Relaxed surfaces of Fe4O5 (Cmcm)

Miller indices refer to the conventional cell with roughly a = 2.9 Å, b = 9.8 Å, c = 12.6 Å. A slab's termination, or an adsorbate's site, needn't be the most stable one. Unless it was free, the lattice is the bulk crystal's, which may come from another functional.

A (130) slab with H2O added as an adsorbate (32 Fe, 2 H and 41 O atoms), relaxed in r2SCAN+U with the first 20 atoms held:
75
Lattice="6.6022 0 0 0 12.5926 0 0 0 22.9554" pbc="T T F"
O 0.779 3.147 5.879
Fe 2.68 3.143 6.222
Fe 6.461 1.541 6.518
Fe 6.467 4.758 6.519
O 4.346 1.866 6.58
O 4.354 4.429 6.584
O 1.779 0.561 6.927
O 1.784 5.724 6.925
Fe 3.734 0.075 7.039
Fe 3.735 6.215 7.037
O 5.694 12.245 7.147
O 5.698 6.651 7.15
Fe 1.026 7.699 7.376
O 3.12 8.031 7.393
O 3.127 10.852 7.397
Fe 1.018 11.196 7.378
Fe 4.526 9.441 7.77
O 0.076 9.448 7.895
Fe 4.723 3.147 8.123
O 2.637 3.147 8.34
Fe 1.785 1.406 8.731
O 6.405 1.867 8.671
O 6.404 4.429 8.672
Fe 1.785 4.89 8.732
O 3.666 0.512 8.988
O 3.666 5.785 8.987
Fe 5.692 0.007 9.101
Fe 5.689 6.287 9.102
O 1.01 6.796 9.358
O 1.012 12.091 9.361
Fe 2.925 7.795 9.547
Fe 2.928 11.093 9.547
O 5.066 8.105 9.731
O 5.068 10.785 9.737
Fe 0.022 9.445 9.973
O 4.683 3.149 10.247
O 1.99 9.444 10.208
Fe 0.045 3.147 10.475
O 1.603 1.808 10.726
O 1.601 4.487 10.727
Fe 3.747 1.499 10.907
Fe 3.747 4.798 10.906
O 5.662 0.506 11.092
O 5.66 5.796 11.094
Fe 0.979 6.306 11.353
Fe 0.979 12.589 11.355
O 3.008 6.808 11.464
O 3.009 12.075 11.467
Fe 4.885 7.708 11.728
Fe 4.887 11.182 11.731
O 0.262 8.163 11.782
O 0.267 10.729 11.783
O 4.049 9.446 12.149
Fe 1.959 9.455 12.334
O 6.576 3.143 12.552
Fe 2.139 3.148 12.667
O 3.537 1.742 13.049
Fe 5.666 1.385 13.074
O 3.541 4.557 13.053
Fe 5.654 4.899 13.074
O 0.985 0.354 13.308
O 0.979 5.937 13.305
Fe 2.938 6.366 13.412
Fe 2.944 12.521 13.411
O 4.893 6.859 13.534
O 4.905 12.043 13.535
Fe 0.224 7.832 13.927
O 2.309 8.158 13.854
O 2.318 10.736 13.876
Fe 0.234 11.049 13.923
Fe 3.952 9.395 14.3
O 5.954 9.447 14.621
H 5.115 9.428 16.246
O 4.179 9.346 16.548
H 3.964 10.175 16.986

A (130) slab with H2O added as an adsorbate (32 Fe, 2 H and 41 O atoms), relaxed in r2SCAN+U with the first 20 atoms held:
75
Lattice="6.6022 0 0 0 12.5926 0 0 0 22.9554" pbc="T T F"
O 0.779 3.147 5.879
Fe 2.68 3.143 6.222
Fe 6.461 1.541 6.518
Fe 6.467 4.758 6.519
O 4.346 1.866 6.58
O 4.354 4.429 6.584
O 1.779 0.561 6.927
O 1.784 5.724 6.925
Fe 3.734 0.075 7.039
Fe 3.735 6.215 7.037
O 5.694 12.245 7.147
O 5.698 6.651 7.15
Fe 1.026 7.699 7.376
O 3.12 8.031 7.393
O 3.127 10.852 7.397
Fe 1.018 11.196 7.378
Fe 4.526 9.441 7.77
O 0.076 9.448 7.895
Fe 4.723 3.147 8.123
O 2.637 3.147 8.34
Fe 1.783 1.406 8.729
O 6.402 1.865 8.668
O 6.408 4.427 8.673
Fe 1.788 4.891 8.734
O 3.661 0.511 8.987
O 3.672 5.787 8.989
Fe 5.685 0.009 9.098
Fe 5.697 6.286 9.104
O 1.019 6.792 9.361
O 1.002 12.081 9.36
Fe 2.918 11.087 9.546
Fe 2.933 7.794 9.552
O 5.082 8.104 9.741
O 5.057 10.785 9.724
Fe 0.019 9.453 9.968
O 4.685 3.146 10.248
O 1.981 9.437 10.208
Fe 0.048 3.146 10.477
O 1.595 1.8 10.72
O 1.612 4.482 10.728
Fe 3.736 1.501 10.904
Fe 3.758 4.8 10.909
O 5.652 0.497 11.092
O 5.672 5.792 11.093
Fe 0.991 6.3 11.361
Fe 0.97 12.578 11.351
O 3.021 6.812 11.472
O 2.993 12.075 11.463
Fe 4.905 7.703 11.737
Fe 4.872 11.185 11.717
O 0.282 8.15 11.819
O 0.25 10.717 11.781
O 4.039 9.439 12.126
Fe 1.928 9.418 12.345
O 6.582 3.143 12.552
Fe 2.141 3.166 12.674
Fe 5.635 1.402 13.069
O 3.525 1.737 13.051
O 3.564 4.551 13.051
Fe 5.679 4.903 13.079
O 0.962 0.343 13.305
O 1.016 5.91 13.299
Fe 2.959 6.359 13.419
Fe 2.919 12.515 13.41
O 4.925 6.847 13.532
O 4.87 12.036 13.524
O 2.347 8.147 13.906
O 2.304 10.717 13.873
Fe 0.187 11.064 13.929
Fe 0.238 7.783 13.996
Fe 3.976 9.47 14.231
O 5.87 9.486 14.635
H 6.457 8.558 16.097
O 0.277 7.681 16.249
H 1.18 7.876 16.518

A (130) slab with H2O added as an adsorbate (32 Fe, 2 H and 41 O atoms), relaxed in r2SCAN+U with the first 20 atoms held:
75
Lattice="6.6022 0 0 0 12.5926 0 0 0 22.9554" pbc="T T F"
O 0.779 3.147 5.879
Fe 2.68 3.143 6.222
Fe 6.461 1.541 6.518
Fe 6.467 4.758 6.519
O 4.346 1.866 6.58
O 4.354 4.429 6.584
O 1.779 0.561 6.927
O 1.784 5.724 6.925
Fe 3.734 0.075 7.039
Fe 3.735 6.215 7.037
O 5.694 12.245 7.147
O 5.698 6.651 7.15
Fe 1.026 7.699 7.376
O 3.12 8.031 7.393
O 3.127 10.852 7.397
Fe 1.018 11.196 7.378
Fe 4.526 9.441 7.77
O 0.076 9.448 7.895
Fe 4.723 3.147 8.123
O 2.637 3.147 8.34
Fe 1.788 1.406 8.732
O 6.406 1.868 8.672
O 6.406 4.428 8.674
Fe 1.788 4.892 8.733
O 3.668 0.513 8.988
O 3.667 5.783 8.987
Fe 5.696 0.007 9.099
Fe 5.691 6.289 9.103
O 1.013 6.797 9.357
O 1.015 12.097 9.363
Fe 2.925 7.796 9.549
Fe 2.928 11.094 9.547
O 5.063 8.103 9.725
O 5.073 10.787 9.735
Fe 0.015 9.434 9.976
O 4.68 3.154 10.246
O 1.984 9.447 10.201
Fe 0.04 3.152 10.465
O 1.604 1.812 10.731
O 1.599 4.488 10.731
Fe 3.75 1.502 10.905
Fe 3.741 4.809 10.915
O 5.663 0.506 11.091
O 5.666 5.8 11.091
Fe 0.998 6.322 11.356
Fe 0.981 12.589 11.359
O 3.009 6.806 11.481
O 3.009 12.082 11.469
Fe 4.863 7.687 11.731
Fe 4.893 11.189 11.724
O 0.258 8.171 11.773
O 0.273 10.734 11.795
O 4.04 9.452 12.116
Fe 1.95 9.457 12.323
O 6.573 3.148 12.546
Fe 2.14 3.147 12.625
O 3.545 4.538 13.046
Fe 5.668 4.91 13.047
Fe 5.666 1.39 13.069
O 3.54 1.749 13.055
O 0.981 0.354 13.313
O 0.972 5.958 13.302
Fe 2.941 12.534 13.414
Fe 2.915 6.378 13.501
O 4.906 6.846 13.545
O 4.902 12.045 13.532
O 2.31 8.198 13.849
Fe 0.207 7.856 13.92
O 2.335 10.746 13.891
Fe 0.223 11.052 13.944
Fe 3.991 9.504 14.229
O 5.89 9.453 14.589
H 3.342 4.745 15.227
O 3.124 5.627 15.575
H 3.969 6.004 15.849

A (130) slab with H2O added as an adsorbate (32 Fe, 2 H and 41 O atoms), relaxed in r2SCAN+U with the first 20 atoms held:
75
Lattice="6.6022 0 0 0 12.5926 0 0 0 22.9554" pbc="T T F"
O 0.779 3.147 5.879
Fe 2.68 3.143 6.222
Fe 6.461 1.541 6.518
Fe 6.467 4.758 6.519
O 4.346 1.866 6.58
O 4.354 4.429 6.584
O 1.779 0.561 6.927
O 1.784 5.724 6.925
Fe 3.734 0.075 7.039
Fe 3.735 6.215 7.037
O 5.694 12.245 7.147
O 5.698 6.651 7.15
Fe 1.026 7.699 7.376
O 3.12 8.031 7.393
O 3.127 10.852 7.397
Fe 1.018 11.196 7.378
Fe 4.526 9.441 7.77
O 0.076 9.448 7.895
Fe 4.723 3.147 8.123
O 2.637 3.147 8.34
Fe 1.79 1.404 8.726
O 6.409 1.867 8.67
O 6.395 4.437 8.672
Fe 1.774 4.884 8.73
O 3.673 0.51 8.986
O 3.659 5.792 8.989
Fe 5.698 0.006 9.107
Fe 5.678 6.289 9.106
O 0.997 6.8 9.355
O 1.016 12.082 9.363
Fe 2.911 7.794 9.543
Fe 2.937 11.104 9.548
O 5.042 8.12 9.716
O 5.072 10.784 9.762
Fe 0.016 9.445 9.966
O 1.993 9.453 10.213
O 4.69 3.156 10.251
Fe 0.06 3.128 10.484
O 1.632 1.802 10.705
O 1.603 4.492 10.715
Fe 3.759 1.499 10.912
Fe 3.753 4.804 10.893
O 5.679 0.515 11.084
O 5.633 5.841 11.126
Fe 0.973 6.33 11.346
Fe 0.992 0.013 11.358
O 2.997 6.804 11.471
O 3.03 12.077 11.472
Fe 4.869 7.743 11.718
O 0.237 8.174 11.756
O 0.271 10.744 11.809
Fe 4.888 11.171 11.761
O 4.029 9.454 12.242
Fe 1.924 9.503 12.314
O 0.023 3.087 12.527
Fe 2.154 3.173 12.68
O 3.544 1.768 13.045
Fe 5.687 1.387 13.074
O 3.645 4.598 13.063
Fe 5.664 4.844 13.062
O 0.95 5.769 13.25
O 1.027 0.39 13.305
Fe 2.916 6.369 13.409
Fe 2.979 12.525 13.425
O 4.944 12.083 13.527
O 4.842 7.067 13.595
O 2.104 8.099 13.777
O 2.306 10.744 13.832
Fe 0.267 11.146 13.942
Fe 0.131 7.726 13.965
Fe 3.733 9.216 14.42
O 6.235 9.517 14.799
H 5.705 9.521 15.635
O 4.174 9.205 16.265
H 3.623 9.684 16.886

A (130) slab with H2O added as an adsorbate (32 Fe, 2 H and 41 O atoms), relaxed in r2SCAN+U with the first 20 atoms held:
75
Lattice="6.6022 0 0 0 12.5926 0 0 0 22.9554" pbc="T T F"
O 0.779 3.147 5.879
Fe 2.68 3.143 6.222
Fe 6.461 1.541 6.518
Fe 6.467 4.758 6.519
O 4.346 1.866 6.58
O 4.354 4.429 6.584
O 1.779 0.561 6.927
O 1.784 5.724 6.925
Fe 3.734 0.075 7.039
Fe 3.735 6.215 7.037
O 5.694 12.245 7.147
O 5.698 6.651 7.15
Fe 1.026 7.699 7.376
O 3.12 8.031 7.393
O 3.127 10.852 7.397
Fe 1.018 11.196 7.378
Fe 4.526 9.441 7.77
O 0.076 9.448 7.895
Fe 4.723 3.147 8.123
O 2.637 3.147 8.34
Fe 1.784 1.408 8.726
O 6.403 1.864 8.669
O 6.406 4.43 8.672
Fe 1.786 4.891 8.73
O 3.665 0.509 8.986
O 3.67 5.788 8.986
Fe 5.687 0.005 9.106
Fe 5.691 6.29 9.108
O 1.013 6.803 9.357
O 1.006 12.08 9.359
Fe 2.927 7.791 9.547
Fe 2.924 11.096 9.546
O 5.061 8.112 9.746
O 5.055 10.778 9.747
Fe 0.016 9.447 9.973
O 4.689 3.149 10.247
O 1.995 9.444 10.225
Fe 0.055 3.15 10.471
O 1.61 1.804 10.708
O 1.618 4.49 10.714
Fe 3.749 1.501 10.897
Fe 3.758 4.804 10.903
O 5.659 0.498 11.096
O 5.671 5.795 11.092
Fe 0.977 12.587 11.345
Fe 0.986 6.301 11.352
O 3.024 6.811 11.467
O 3.013 12.086 11.463
Fe 4.881 7.727 11.748
Fe 4.874 11.166 11.747
O 0.257 8.157 11.787
O 0.249 10.73 11.789
Fe 1.923 9.438 12.326
O 4.048 9.446 12.276
O 0.007 3.148 12.539
Fe 2.144 3.165 12.682
O 3.568 1.75 13.05
O 3.577 4.556 13.049
Fe 5.646 1.426 13.065
Fe 5.663 4.882 13.069
O 0.986 0.429 13.28
O 1.011 5.858 13.278
Fe 2.962 6.366 13.419
Fe 2.945 12.539 13.406
O 4.922 6.864 13.536
O 4.891 12.015 13.546
O 2.23 8.12 13.811
O 2.227 10.773 13.808
Fe 0.225 7.727 13.942
Fe 0.21 11.16 13.931
Fe 3.696 9.484 14.46
O 6.23 9.447 14.752
H 5.731 9.44 15.605
O 4.194 9.285 16.274
H 3.724 9.717 16.988

A (130) slab with H2O added as an adsorbate (32 Fe, 2 H and 41 O atoms), relaxed in r2SCAN+U with the first 20 atoms held:
75
Lattice="6.6022 0 0 0 12.5926 0 0 0 22.9554" pbc="T T F"
O 0.779 3.147 5.879
Fe 2.68 3.143 6.222
Fe 6.461 1.541 6.518
Fe 6.467 4.758 6.519
O 4.346 1.866 6.58
O 4.354 4.429 6.584
O 1.779 0.561 6.927
O 1.784 5.724 6.925
Fe 3.734 0.075 7.039
Fe 3.735 6.215 7.037
O 5.694 12.245 7.147
O 5.698 6.651 7.15
Fe 1.026 7.699 7.376
O 3.12 8.031 7.393
O 3.127 10.852 7.397
Fe 1.018 11.196 7.378
Fe 4.526 9.441 7.77
O 0.076 9.448 7.895
Fe 4.723 3.147 8.123
O 2.637 3.147 8.34
Fe 1.795 1.403 8.731
O 6.408 1.867 8.673
O 6.41 4.431 8.676
Fe 1.796 4.896 8.733
O 3.67 0.51 8.988
O 3.67 5.785 8.991
Fe 5.696 0.008 9.102
Fe 5.693 6.292 9.102
O 1.011 6.802 9.359
O 1.014 12.089 9.363
Fe 2.926 7.798 9.55
Fe 2.93 11.098 9.551
O 5.066 8.109 9.731
O 5.072 10.79 9.741
Fe 0.021 9.449 9.974
O 4.671 3.149 10.231
O 1.987 9.451 10.209
Fe 0.035 3.15 10.441
O 1.617 1.803 10.717
O 1.615 4.498 10.717
Fe 3.757 1.5 10.917
Fe 3.756 4.798 10.922
O 5.665 0.504 11.099
O 5.66 5.803 11.099
Fe 0.98 0.003 11.363
Fe 0.968 6.298 11.359
O 3.005 6.82 11.471
O 3.017 12.089 11.475
Fe 4.888 7.701 11.729
Fe 4.896 11.201 11.733
O 0.265 8.171 11.786
O 0.275 10.735 11.798
O 4.052 9.453 12.133
Fe 1.949 9.452 12.333
O 6.578 3.144 12.459
Fe 2.078 3.141 12.587
Fe 5.685 1.414 13.118
O 3.516 1.769 13.064
O 3.471 4.539 13.059
Fe 5.678 4.884 13.148
O 0.988 0.351 13.321
O 0.973 5.974 13.322
Fe 2.934 6.379 13.41
Fe 2.947 12.536 13.419
O 4.895 6.816 13.536
O 4.908 12.059 13.539
Fe 0.202 7.842 13.937
O 2.333 8.18 13.873
O 2.338 10.739 13.89
Fe 0.23 11.045 13.942
Fe 3.99 9.472 14.234
H 4.251 3.35 14.44
O 5.892 9.45 14.587
O 5.148 3.353 14.845
H 5.041 3.583 15.773

A (130) slab with H2O added as an adsorbate (32 Fe, 2 H and 41 O atoms), relaxed in r2SCAN+U with the first 20 atoms held:
75
Lattice="6.6022 0 0 0 12.5926 0 0 0 22.9554" pbc="T T F"
O 0.779 3.147 5.879
Fe 2.68 3.143 6.222
Fe 6.461 1.541 6.518
Fe 6.467 4.758 6.519
O 4.346 1.866 6.58
O 4.354 4.429 6.584
O 1.779 0.561 6.927
O 1.784 5.724 6.925
Fe 3.734 0.075 7.039
Fe 3.735 6.215 7.037
O 5.694 12.245 7.147
O 5.698 6.651 7.15
Fe 1.026 7.699 7.376
O 3.12 8.031 7.393
O 3.127 10.852 7.397
Fe 1.018 11.196 7.378
Fe 4.526 9.441 7.77
O 0.076 9.448 7.895
Fe 4.723 3.147 8.123
O 2.637 3.147 8.34
Fe 1.791 1.404 8.73
O 6.406 1.866 8.673
O 6.409 4.43 8.675
Fe 1.797 4.895 8.735
O 3.668 0.509 8.987
O 3.673 5.786 8.991
Fe 5.694 0.004 9.101
Fe 5.696 6.288 9.103
O 1.014 6.801 9.362
O 1.011 12.088 9.363
Fe 2.927 11.091 9.548
Fe 2.928 7.792 9.551
O 5.07 8.102 9.735
O 5.07 10.785 9.735
Fe 0.021 9.446 9.974
O 4.672 3.151 10.234
O 1.988 9.443 10.207
Fe 0.038 3.153 10.441
O 1.614 1.803 10.717
O 1.618 4.497 10.721
Fe 3.756 1.494 10.902
Fe 3.756 4.794 10.933
O 5.661 0.498 11.099
O 5.666 5.794 11.102
Fe 0.973 0 11.359
Fe 0.976 6.297 11.363
O 3.016 6.804 11.476
O 3.004 12.073 11.469
Fe 4.894 7.7 11.728
Fe 4.892 11.197 11.73
O 0.269 8.166 11.787
O 0.272 10.729 11.793
O 4.047 9.446 12.121
Fe 1.955 9.455 12.332
O 6.578 3.151 12.461
Fe 2.081 3.117 12.596
O 3.524 1.75 13.034
Fe 5.641 1.447 13.117
O 3.458 4.524 13.096
Fe 5.74 4.921 13.14
O 0.973 0.365 13.312
O 0.985 5.991 13.331
Fe 2.947 6.381 13.417
Fe 2.935 12.53 13.41
O 4.904 6.828 13.535
O 4.887 12.051 13.538
Fe 0.229 7.878 13.934
O 2.34 8.179 13.881
O 2.324 10.737 13.879
Fe 0.206 11.076 13.94
Fe 3.992 9.486 14.238
H 4.247 3.649 14.395
O 5.894 9.462 14.588
O 5.126 3.498 14.84
H 5.031 3.734 15.767

A (130) slab (32 Fe and 40 O atoms), relaxed in r2SCAN+U with the first 20 atoms held:
72
Lattice="6.6022 0 0 0 12.5926 0 0 0 22.9554" pbc="T T F"
O 0.779 3.147 5.879
Fe 2.68 3.143 6.222
Fe 6.461 1.541 6.518
Fe 6.467 4.758 6.519
O 4.346 1.866 6.58
O 4.354 4.429 6.584
O 1.779 0.561 6.927
O 1.784 5.724 6.925
Fe 3.734 0.075 7.039
Fe 3.735 6.215 7.037
O 5.694 12.245 7.147
O 5.698 6.651 7.15
Fe 1.026 7.699 7.376
O 3.12 8.031 7.393
O 3.127 10.852 7.397
Fe 1.018 11.196 7.378
Fe 4.526 9.441 7.77
O 0.076 9.448 7.895
Fe 4.723 3.147 8.123
O 2.637 3.147 8.34
Fe 1.786 1.406 8.731
O 6.404 1.866 8.669
O 6.405 4.427 8.671
Fe 1.787 4.891 8.733
O 3.667 0.513 8.987
O 3.67 5.783 8.987
Fe 5.692 0.008 9.099
Fe 5.694 6.286 9.1
O 1.014 6.792 9.36
O 1.011 12.092 9.361
Fe 2.927 7.796 9.547
Fe 2.928 11.092 9.547
O 5.071 8.103 9.729
O 5.069 10.786 9.73
Fe 0.022 9.446 9.971
O 4.685 3.148 10.248
O 1.986 9.444 10.203
Fe 0.047 3.149 10.477
O 1.6 1.808 10.726
O 1.604 4.486 10.729
Fe 3.746 1.499 10.906
Fe 3.748 4.797 10.907
O 5.663 0.5 11.092
O 5.665 5.793 11.09
Fe 0.982 6.302 11.36
Fe 0.981 12.583 11.355
O 3.012 6.812 11.465
O 3.007 12.079 11.466
Fe 4.891 7.703 11.723
Fe 4.89 11.189 11.725
O 0.271 8.162 11.783
O 0.27 10.725 11.786
O 4.045 9.444 12.118
Fe 1.952 9.442 12.333
O 6.578 3.155 12.557
Fe 2.145 3.151 12.669
O 3.54 4.557 13.047
Fe 5.655 1.4 13.076
O 3.541 1.74 13.051
Fe 5.671 4.911 13.076
O 0.982 0.35 13.307
O 0.992 5.957 13.312
Fe 2.949 6.372 13.415
Fe 2.939 12.521 13.414
O 4.912 6.845 13.526
O 4.897 12.037 13.528
Fe 0.228 7.85 13.934
O 2.339 8.167 13.874
O 2.332 10.726 13.871
Fe 0.219 11.053 13.938
Fe 4.003 9.46 14.233
O 5.904 9.447 14.584

A (130) slab with NH3 added as an adsorbate (32 Fe, 3 H, 1 N and 40 O atoms), relaxed in r2SCAN+U with the first 20 atoms held:
76
Lattice="6.6022 0 0 0 12.5926 0 0 0 22.9554" pbc="T T F"
O 0.779 3.147 5.879
Fe 2.68 3.143 6.222
Fe 6.461 1.541 6.518
Fe 6.467 4.758 6.519
O 4.346 1.866 6.58
O 4.354 4.429 6.584
O 1.779 0.561 6.927
O 1.784 5.724 6.925
Fe 3.734 0.075 7.039
Fe 3.735 6.215 7.037
O 5.694 12.245 7.147
O 5.698 6.651 7.15
Fe 1.026 7.699 7.376
O 3.12 8.031 7.393
O 3.127 10.852 7.397
Fe 1.018 11.196 7.378
Fe 4.526 9.441 7.77
O 0.076 9.448 7.895
Fe 4.723 3.147 8.123
O 2.637 3.147 8.34
Fe 1.786 1.405 8.73
O 6.405 1.866 8.672
O 6.403 4.428 8.672
Fe 1.785 4.89 8.731
O 3.665 0.512 8.987
O 3.667 5.784 8.987
Fe 5.69 0.004 9.1
Fe 5.689 6.289 9.101
O 1.012 6.793 9.358
O 1.011 12.09 9.36
Fe 2.926 7.796 9.546
Fe 2.927 11.089 9.546
O 5.067 8.105 9.736
O 5.064 10.783 9.736
Fe 0.03 9.445 9.984
O 4.681 3.147 10.246
O 1.998 9.442 10.214
Fe 0.043 3.146 10.469
O 1.602 1.807 10.726
O 1.601 4.485 10.727
Fe 3.746 1.497 10.904
Fe 3.746 4.797 10.904
O 5.659 0.504 11.091
O 5.66 5.792 11.091
Fe 0.978 6.303 11.351
Fe 0.977 12.583 11.351
O 3.01 6.809 11.462
O 3.01 12.076 11.462
Fe 4.889 7.707 11.73
Fe 4.887 11.178 11.729
O 0.266 8.158 11.777
O 0.263 10.728 11.774
O 4.06 9.442 12.172
Fe 1.985 9.441 12.355
O 6.571 3.145 12.55
Fe 2.135 3.145 12.657
O 3.534 4.551 13.05
Fe 5.657 1.39 13.067
O 3.535 1.741 13.05
Fe 5.654 4.898 13.066
O 0.977 0.356 13.303
O 0.977 5.936 13.304
Fe 2.938 6.366 13.403
Fe 2.939 12.519 13.402
O 4.896 6.843 13.537
O 4.898 12.041 13.536
Fe 0.221 7.827 13.911
O 2.315 8.147 13.864
O 2.317 10.739 13.863
Fe 0.226 11.05 13.909
Fe 4.036 9.445 14.349
O 5.991 9.44 14.617
H 2.221 9.404 16.121
N 3.203 9.445 16.381
H 3.349 10.285 16.926
H 3.406 8.65 16.974

A (130) slab with NH3 added as an adsorbate (32 Fe, 3 H, 1 N and 40 O atoms), relaxed in r2SCAN+U with the first 20 atoms held:
76
Lattice="6.6022 0 0 0 12.5926 0 0 0 22.9554" pbc="T T F"
O 0.779 3.147 5.879
Fe 2.68 3.143 6.222
Fe 6.461 1.541 6.518
Fe 6.467 4.758 6.519
O 4.346 1.866 6.58
O 4.354 4.429 6.584
O 1.779 0.561 6.927
O 1.784 5.724 6.925
Fe 3.734 0.075 7.039
Fe 3.735 6.215 7.037
O 5.694 12.245 7.147
O 5.698 6.651 7.15
Fe 1.026 7.699 7.376
O 3.12 8.031 7.393
O 3.127 10.852 7.397
Fe 1.018 11.196 7.378
Fe 4.526 9.441 7.77
O 0.076 9.448 7.895
Fe 4.723 3.147 8.123
O 2.637 3.147 8.34
Fe 1.785 1.406 8.73
O 6.406 1.868 8.672
O 6.402 4.432 8.674
Fe 1.778 4.884 8.731
O 3.669 0.512 8.988
O 3.661 5.784 8.989
Fe 5.698 0.009 9.097
Fe 5.684 6.289 9.102
O 1.006 6.793 9.356
O 1.014 12.092 9.364
Fe 2.916 7.798 9.545
Fe 2.929 11.097 9.547
O 5.055 8.111 9.708
O 5.072 10.791 9.738
Fe 0.01 9.437 9.969
O 1.979 9.45 10.195
O 4.684 3.158 10.252
Fe 0.046 3.138 10.494
O 1.616 1.802 10.721
O 1.6 4.487 10.738
Fe 3.753 1.503 10.906
Fe 3.75 4.819 10.903
O 5.667 0.511 11.088
O 5.649 5.833 11.109
Fe 1.006 6.334 11.344
Fe 0.984 12.591 11.362
O 2.989 6.806 11.484
O 3.013 12.082 11.471
Fe 4.843 7.69 11.714
Fe 4.894 11.192 11.727
O 0.249 8.176 11.761
O 0.271 10.736 11.798
O 4.027 9.46 12.106
Fe 1.936 9.465 12.319
O 0.011 3.103 12.545
Fe 2.165 3.168 12.622
O 3.621 4.562 13.028
Fe 5.684 1.38 13.072
O 3.534 1.757 13.057
Fe 5.65 4.897 13.057
O 0.996 0.335 13.325
O 0.912 5.908 13.298
Fe 2.952 12.528 13.415
Fe 2.917 6.364 13.532
O 4.912 12.067 13.529
O 4.848 6.984 13.555
O 2.253 8.181 13.844
Fe 0.176 7.874 13.892
O 2.356 10.731 13.896
Fe 0.229 11.055 13.952
Fe 3.985 9.425 14.205
O 5.881 9.471 14.609
H 3.205 4.783 15.641
N 2.991 5.773 15.654
H 3.749 6.261 16.115
H 2.142 5.913 16.186

A (130) slab with NH3 added as an adsorbate (32 Fe, 3 H, 1 N and 40 O atoms), relaxed in r2SCAN+U with the first 20 atoms held:
76
Lattice="6.6022 0 0 0 12.5926 0 0 0 22.9554" pbc="T T F"
O 0.779 3.147 5.879
Fe 2.68 3.143 6.222
Fe 6.461 1.541 6.518
Fe 6.467 4.758 6.519
O 4.346 1.866 6.58
O 4.354 4.429 6.584
O 1.779 0.561 6.927
O 1.784 5.724 6.925
Fe 3.734 0.075 7.039
Fe 3.735 6.215 7.037
O 5.694 12.245 7.147
O 5.698 6.651 7.15
Fe 1.026 7.699 7.376
O 3.12 8.031 7.393
O 3.127 10.852 7.397
Fe 1.018 11.196 7.378
Fe 4.526 9.441 7.77
O 0.076 9.448 7.895
Fe 4.723 3.147 8.123
O 2.637 3.147 8.34
Fe 1.79 1.407 8.731
O 6.409 1.866 8.671
O 6.404 4.429 8.673
Fe 1.788 4.895 8.735
O 3.67 0.51 8.988
O 3.666 5.782 8.991
Fe 5.699 0.008 9.096
Fe 5.688 6.284 9.103
O 1.006 6.797 9.362
O 1.017 12.091 9.362
Fe 2.918 7.795 9.545
Fe 2.933 11.095 9.547
O 5.062 8.105 9.721
O 5.077 10.786 9.736
Fe 0.022 9.439 9.969
O 4.68 3.151 10.243
O 1.987 9.451 10.202
Fe 0.042 3.152 10.471
O 1.616 1.807 10.725
O 1.599 4.492 10.728
Fe 3.753 1.504 10.906
Fe 3.748 4.799 10.93
O 5.67 0.502 11.086
O 5.647 5.798 11.108
Fe 0.957 6.294 11.367
Fe 0.99 12.59 11.356
O 2.995 6.833 11.461
O 3.02 12.088 11.47
Fe 4.879 7.703 11.714
Fe 4.899 11.19 11.725
O 0.257 8.174 11.772
O 0.28 10.736 11.798
O 4.043 9.457 12.12
Fe 1.952 9.459 12.329
O 6.582 3.131 12.519
Fe 2.127 3.14 12.634
Fe 5.677 1.39 13.049
O 3.461 4.571 13.045
O 3.55 1.761 13.076
Fe 5.696 4.915 13.179
O 0.996 0.361 13.314
O 0.968 6.006 13.328
Fe 2.931 6.392 13.397
Fe 2.954 12.531 13.414
O 4.881 6.891 13.534
O 4.915 12.056 13.528
Fe 0.218 7.886 13.918
O 2.321 8.194 13.879
O 2.341 10.746 13.889
Fe 0.233 11.061 13.94
Fe 3.997 9.449 14.23
O 5.898 9.469 14.601
H 4.541 3.597 15.12
N 5.403 4.128 15.222
H 6.122 3.526 15.606
H 5.228 4.872 15.888

A (130) slab with NH3 added as an adsorbate (32 Fe, 3 H, 1 N and 40 O atoms), relaxed in r2SCAN+U with the first 20 atoms held:
76
Lattice="6.6022 0 0 0 12.5926 0 0 0 22.9554" pbc="T T F"
O 0.779 3.147 5.879
Fe 2.68 3.143 6.222
Fe 6.461 1.541 6.518
Fe 6.467 4.758 6.519
O 4.346 1.866 6.58
O 4.354 4.429 6.584
O 1.779 0.561 6.927
O 1.784 5.724 6.925
Fe 3.734 0.075 7.039
Fe 3.735 6.215 7.037
O 5.694 12.245 7.147
O 5.698 6.651 7.15
Fe 1.026 7.699 7.376
O 3.12 8.031 7.393
O 3.127 10.852 7.397
Fe 1.018 11.196 7.378
Fe 4.526 9.441 7.77
O 0.076 9.448 7.895
Fe 4.723 3.147 8.123
O 2.637 3.147 8.34
Fe 1.786 1.407 8.73
O 6.408 1.866 8.67
O 6.398 4.434 8.673
Fe 1.778 4.886 8.732
O 3.671 0.511 8.988
O 3.659 5.785 8.991
Fe 5.699 0.01 9.096
Fe 5.676 6.283 9.102
O 0.996 6.798 9.358
O 1.017 12.089 9.363
Fe 2.913 7.798 9.544
Fe 2.932 11.097 9.547
O 5.055 8.107 9.716
O 5.076 10.788 9.737
Fe 0.017 9.441 9.965
O 1.982 9.451 10.199
O 4.686 3.151 10.254
Fe 0.048 3.146 10.5
O 1.627 1.8 10.718
O 1.598 4.496 10.727
Fe 3.757 1.502 10.909
Fe 3.753 4.799 10.918
O 5.674 0.505 11.085
O 5.637 5.813 11.124
Fe 0.955 6.308 11.341
Fe 0.993 12.59 11.357
O 2.979 6.825 11.46
O 3.022 12.086 11.473
Fe 4.874 7.704 11.713
Fe 4.898 11.188 11.725
O 0.251 8.176 11.771
O 0.28 10.736 11.798
O 4.032 9.458 12.113
Fe 1.942 9.469 12.327
O 0.024 3.095 12.527
Fe 2.138 3.139 12.643
O 3.513 4.584 13.047
Fe 5.694 1.377 13.052
O 3.552 1.76 13.082
Fe 5.654 4.895 13.227
O 1.005 0.343 13.321
O 0.927 5.954 13.305
Fe 2.91 6.397 13.389
Fe 2.961 12.516 13.417
O 4.923 12.062 13.522
O 4.822 6.966 13.56
Fe 0.189 7.871 13.919
O 2.281 8.177 13.871
O 2.345 10.731 13.887
Fe 0.235 11.048 13.938
Fe 3.998 9.366 14.221
O 5.896 9.471 14.604
H 4.575 3.425 15.081
N 5.395 4.007 15.241
H 6.149 3.417 15.571
H 5.168 4.658 15.984
